Relaxed structures: P21/m V2O5(001) on P42/nmc HfO2(101)

1 cell of V2O5(001) on 1 of HfO2(101), with [010] along [010]; the film is strained by +0.4% and +0.3% in the plane and +0.6% along its normal. The learned potential PET-MAD placed the film on the substrate, for up to three pairs of terminations. DFT then relaxed up to 6 Å on each side of the interface, with the rest of the substrate held and the rest of the film rigid, and the same atoms of each slab alone.

The strained slab of P21/m V2O5(001) alone (30 O and 12 V atoms), relaxed in r2SCAN+rVV10:
42
Lattice="3.5642 0 0 0 6.265 0 0 0 34.56" pbc="T T F"
O 1.778 1.178 6.772
O 1.778 3.438 8.141
V 1.778 1.585 8.274
O 3.56 1.563 8.873
O 1.777 5.945 9.016
V 1.777 4.412 9.565
O 3.56 4.106 10.023
O 1.777 2.254 10.483
V 3.559 1.938 10.941
O 3.56 0.408 11.492
O 1.777 4.796 11.64
V 3.56 4.771 12.235
O 3.56 2.927 12.354
O 1.779 1.265 13.747
O 3.561 5.119 13.757
O 1.778 3.406 15.181
V 1.778 1.586 15.289
O 3.561 1.524 15.903
O 1.778 5.9 15.956
V 1.777 4.424 16.6
O 3.561 4.142 17.047
O 1.778 2.211 17.494
V 3.561 1.924 17.944
O 3.561 0.45 18.589
O 1.779 4.823 18.642
V 3.562 4.759 19.256
O 3.561 2.939 19.365
O 1.779 1.228 20.788
O 3.561 5.081 20.798
O 1.778 3.369 22.222
V 1.778 1.55 22.319
O 3.556 1.501 22.923
O 1.772 5.898 23.064
V 1.771 4.38 23.631
O 3.557 4.064 24.061
O 1.773 2.176 24.557
V 3.551 1.869 24.998
O 3.552 0.35 25.561
O 1.778 4.739 25.683
V 0.006 4.697 26.295
O 3.556 2.861 26.419
O 0.013 5.099 27.798
